Relaxed structures: Pm-3m ScAl3(111) on Fm-3m MgO(100)

3 cells of ScAl3(111) on 10 of MgO(100), with [10-1] along [011]; the film is strained by +2.6% and −1.3% in the plane and −0.1% along its normal. The learned potential PET-MAD placed the film on the substrate, for up to three pairs of terminations. DFT then relaxed up to 6 Å on each side of the interface, with the rest of the substrate held and the rest of the film rigid, and the same atoms of each slab alone.

The interface (45 Al, 90 Mg, 90 O and 15 Sc atoms), relaxed in r2SCAN+rVV10:
240
Lattice="-5.9181 0 0 -2.9591 -14.7953 0 0 0 43.2" pbc="T T F"
O -7.4 -13.316 7.075
O -4.441 -13.316 7.075
Mg -5.921 -11.836 7.091
Mg -2.962 -11.836 7.091
O -7.4 -10.357 7.075
O -4.441 -10.357 7.075
Mg -5.921 -8.877 7.091
Mg -2.962 -8.877 7.091
O -4.441 -7.398 7.075
O -1.482 -7.398 7.075
Mg -5.921 -5.918 7.091
Mg -2.962 -5.918 7.091
O -4.441 -4.439 7.075
O -1.482 -4.439 7.075
Mg -5.921 -2.959 7.091
Mg -2.962 -2.959 7.091
O -4.441 -1.48 7.075
O -1.482 -1.48 7.075
Mg -2.962 0 7.091
Mg -0.003 0 7.091
Mg -7.4 -13.316 9.179
Mg -4.441 -13.316 9.179
O -5.921 -11.837 9.198
O -2.962 -11.837 9.198
Mg -7.4 -10.357 9.179
Mg -4.441 -10.357 9.179
O -5.921 -8.878 9.198
O -2.962 -8.878 9.198
Mg -4.441 -7.398 9.179
Mg -1.482 -7.398 9.179
O -5.921 -5.919 9.198
O -2.962 -5.919 9.198
Mg -4.441 -4.439 9.179
Mg -1.482 -4.439 9.179
O -5.921 -2.96 9.198
O -2.962 -2.96 9.198
Mg -4.441 -1.48 9.179
Mg -1.482 -1.48 9.179
O -2.962 -0.001 9.198
O -0.003 -0.001 9.198
O -7.4 -13.316 11.291
O -4.44 -13.316 11.291
Mg -5.92 -11.837 11.273
Mg -2.961 -11.837 11.273
O -7.399 -10.357 11.291
O -4.44 -10.357 11.291
Mg -5.92 -8.878 11.273
Mg -2.961 -8.878 11.273
O -4.44 -7.398 11.291
O -1.481 -7.398 11.291
Mg -5.92 -5.918 11.273
Mg -2.961 -5.918 11.273
O -4.44 -4.439 11.291
O -1.481 -4.439 11.291
Mg -5.92 -2.959 11.273
Mg -2.961 -2.959 11.273
O -4.44 -1.48 11.291
O -1.481 -1.48 11.291
Mg -2.961 0 11.273
Mg -0.002 0 11.273
Mg -7.398 -13.316 13.373
Mg -4.439 -13.316 13.373
O -5.918 -11.836 13.373
O -2.959 -11.836 13.373
Mg -7.398 -10.357 13.373
Mg -4.439 -10.357 13.373
O -5.918 -8.877 13.373
O -2.959 -8.877 13.373
Mg -4.439 -7.398 13.373
Mg -1.48 -7.398 13.373
O -5.918 -5.918 13.373
O -2.959 -5.918 13.373
Mg -4.439 -4.439 13.373
Mg -1.48 -4.439 13.373
O -5.918 -2.959 13.373
O -2.959 -2.959 13.373
Mg -4.439 -1.479 13.373
Mg -1.479 -1.479 13.373
O -2.959 0 13.373
O 0 0 13.373
O -7.398 -13.316 15.466
O -4.439 -13.316 15.466
Mg -5.918 -11.836 15.466
Mg -2.959 -11.836 15.466
O -7.398 -10.357 15.466
O -4.439 -10.357 15.466
Mg -5.918 -8.877 15.466
Mg -2.959 -8.877 15.466
O -4.439 -7.398 15.466
O -1.48 -7.398 15.466
Mg -5.918 -5.918 15.466
Mg -2.959 -5.918 15.466
O -4.439 -4.439 15.466
O -1.48 -4.439 15.466
Mg -5.918 -2.959 15.466
Mg -2.959 -2.959 15.466
O -4.439 -1.479 15.466
O -1.479 -1.479 15.466
Mg -2.959 0 15.466
Mg 0 0 15.466
Mg -7.398 -13.316 17.558
Mg -4.439 -13.316 17.558
O -5.918 -11.836 17.558
O -2.959 -11.836 17.558
Mg -7.398 -10.357 17.558
Mg -4.439 -10.357 17.558
O -5.918 -8.877 17.558
O -2.959 -8.877 17.558
Mg -4.439 -7.398 17.558
Mg -1.48 -7.398 17.558
O -5.918 -5.918 17.558
O -2.959 -5.918 17.558
Mg -4.439 -4.439 17.558
Mg -1.48 -4.439 17.558
O -5.918 -2.959 17.558
O -2.959 -2.959 17.558
Mg -4.439 -1.479 17.558
Mg -1.479 -1.479 17.558
O -2.959 0 17.558
O 0 0 17.558
O -7.397 -13.315 19.65
Mg -5.916 -14.785 19.652
Mg -2.961 -14.785 19.652
O -4.438 -13.312 19.657
Mg -5.919 -11.837 19.66
Mg -2.958 -11.837 19.66
O -7.397 -10.367 19.66
O -4.438 -10.366 19.66
Mg -5.922 -8.876 19.664
Mg -2.954 -8.876 19.664
O -4.438 -7.386 19.662
O -1.479 -7.386 19.662
Mg -5.919 -5.918 19.662
Mg -2.957 -5.918 19.662
O -4.438 -4.444 19.66
O -1.479 -4.439 19.652
Mg -5.915 -2.969 19.653
Mg -2.962 -2.969 19.653
O -4.438 -1.481 19.657
O -1.479 -1.481 19.655
O -5.921 -14.768 21.748
O -2.954 -14.769 21.748
Mg -7.397 -13.314 21.745
O -5.924 -8.875 21.729
O -2.952 -8.875 21.729
Mg -1.479 -4.44 21.741
Mg -4.438 -1.475 21.726
Mg -1.479 -1.484 21.72
Mg -4.438 -13.313 21.778
O -5.927 -11.868 21.792
O -2.948 -11.869 21.791
Mg -7.397 -10.354 21.776
Mg -4.438 -10.358 21.751
Mg -7.397 -7.4 21.785
Mg -4.438 -7.396 21.752
O -5.932 -5.885 21.801
O -2.944 -5.885 21.801
Mg -4.438 -4.441 21.786
O -5.921 -2.988 21.754
O -2.955 -2.988 21.753
O -4.438 -1.456 23.733
O -1.479 -1.497 23.714
O -4.438 -10.36 23.767
O -7.397 -10.333 23.847
Mg -5.882 -8.882 23.844
Mg -2.993 -8.881 23.845
O -4.438 -7.396 23.759
Mg -2.931 -0.068 23.849
Mg -0.026 -0.068 23.849
Mg -5.891 -11.785 23.935
Mg -2.984 -11.785 23.934
O -7.396 -7.425 23.892
Mg -5.886 -5.968 23.946
Mg -2.989 -5.968 23.946
Mg -5.895 -2.886 23.858
Mg -2.98 -2.886 23.857
O -4.437 -13.366 24.004
O -4.437 -4.38 24.01
O -7.397 -13.362 24.089
O -1.478 -4.406 24.133
Al -7.396 -13.561 26.045
Al -1.477 -4.135 26.083
Sc -4.437 -13.698 26.54
Sc -4.436 -4.001 26.55
Al -5.977 -1.508 26.632
Al -2.896 -1.506 26.636
Al -4.436 -8.861 26.719
Sc -7.397 -8.81 26.745
Al -5.937 -11.284 26.855
Al -2.937 -11.282 26.859
Al -5.801 -6.432 26.884
Al -3.075 -6.435 26.88
Al -5.921 -12.951 29.049
Al -5.924 -3.063 29.023
Al -2.951 -3.063 29.023
Sc -4.439 -0.605 29.024
Al -1.479 -0.62 28.97
Al -2.955 -12.951 29.05
Al -7.397 -10.486 29.096
Al -5.891 -8.004 29.102
Al -2.983 -8.005 29.102
Al -4.439 -5.511 29.092
Sc -1.479 -5.518 29.101
Sc -4.438 -10.482 29.175
Al -5.92 -14.589 31.447
Al -2.956 -14.586 31.442
Sc -7.396 -12.121 31.444
Al -4.438 -12.121 31.445
Al -5.915 -9.654 31.442
Al -2.961 -9.657 31.447
Sc -4.437 -7.189 31.444
Al -1.479 -7.189 31.445
Al -5.92 -4.725 31.447
Al -2.956 -4.722 31.442
Al -4.438 -2.257 31.445
Sc -1.478 -2.257 31.444
Al -7.399 -13.773 33.82
Sc -4.44 -13.777 33.756
Al -5.934 -11.319 33.819
Al -2.944 -11.319 33.819
Sc -7.399 -8.845 33.756
Al -4.439 -8.841 33.82
Al -5.903 -6.387 33.819
Al -2.974 -6.388 33.819
Sc -4.44 -3.913 33.756
Al -1.48 -3.91 33.82
Al -5.934 -1.456 33.819
Al -2.944 -1.455 33.819
Sc -4.442 -10.522 36.133
Sc -1.483 -5.59 36.133
Sc -4.442 -0.658 36.133
Al -5.957 -12.969 36.201
Al -2.923 -12.967 36.201
Al -7.397 -10.524 36.214
Al -5.881 -8.036 36.201
Al -2.998 -8.037 36.201
Al -4.438 -5.592 36.214
Al -5.957 -3.105 36.201
Al -2.922 -3.104 36.201
Al -1.479 -0.66 36.214

The strained slab of Pm-3m ScAl3(111) alone (45 Al and 15 Sc atoms), relaxed in r2SCAN+rVV10:
60
Lattice="-5.9181 0 0 -2.9591 -14.7953 0 0 0 23.04" pbc="T T F"
Al -7.38 -13.775 6.684
Al -5.953 -11.351 6.698
Al -2.896 -11.347 6.705
Al -4.421 -8.844 6.684
Al -5.855 -6.415 6.705
Al -2.994 -6.419 6.698
Al -1.462 -3.912 6.684
Al -5.953 -1.487 6.698
Al -2.896 -1.484 6.705
Sc -4.423 -13.787 6.855
Sc -7.382 -8.856 6.855
Sc -4.423 -3.924 6.855
Al -5.942 -12.969 9.128
Al -2.912 -12.967 9.129
Al -7.388 -10.538 9.134
Al -5.871 -8.035 9.129
Al -2.983 -8.037 9.128
Al -4.429 -5.606 9.134
Al -5.942 -3.106 9.128
Al -2.912 -3.104 9.129
Al -1.47 -0.674 9.134
Sc -4.429 -10.519 9.172
Sc -1.47 -5.587 9.172
Sc -4.429 -0.655 9.172
Al -5.912 -14.631 11.521
Al -2.948 -14.628 11.516
Sc -7.388 -12.163 11.518
Al -4.43 -12.163 11.519
Al -5.907 -9.697 11.516
Al -2.953 -9.7 11.521
Sc -4.428 -7.232 11.518
Al -1.471 -7.231 11.519
Al -5.912 -4.768 11.521
Al -2.948 -4.765 11.516
Al -4.43 -2.3 11.519
Sc -1.469 -2.3 11.518
Sc -4.432 -13.819 13.83
Sc -7.391 -8.887 13.83
Sc -4.432 -3.956 13.83
Al -7.39 -13.816 13.894
Al -5.925 -11.362 13.893
Al -2.936 -11.361 13.893
Al -4.431 -8.884 13.894
Al -5.895 -6.43 13.893
Al -2.966 -6.43 13.893
Al -1.472 -3.952 13.894
Al -5.925 -1.498 13.893
Al -2.936 -1.498 13.893
Sc -4.434 -10.565 16.207
Sc -1.475 -5.633 16.207
Sc -4.434 -0.701 16.207
Al -5.949 -13.011 16.275
Al -2.914 -13.01 16.275
Al -7.389 -10.566 16.288
Al -5.873 -8.078 16.275
Al -2.99 -8.079 16.275
Al -4.43 -5.635 16.288
Al -5.949 -3.148 16.275
Al -2.914 -3.146 16.275
Al -1.471 -0.703 16.288
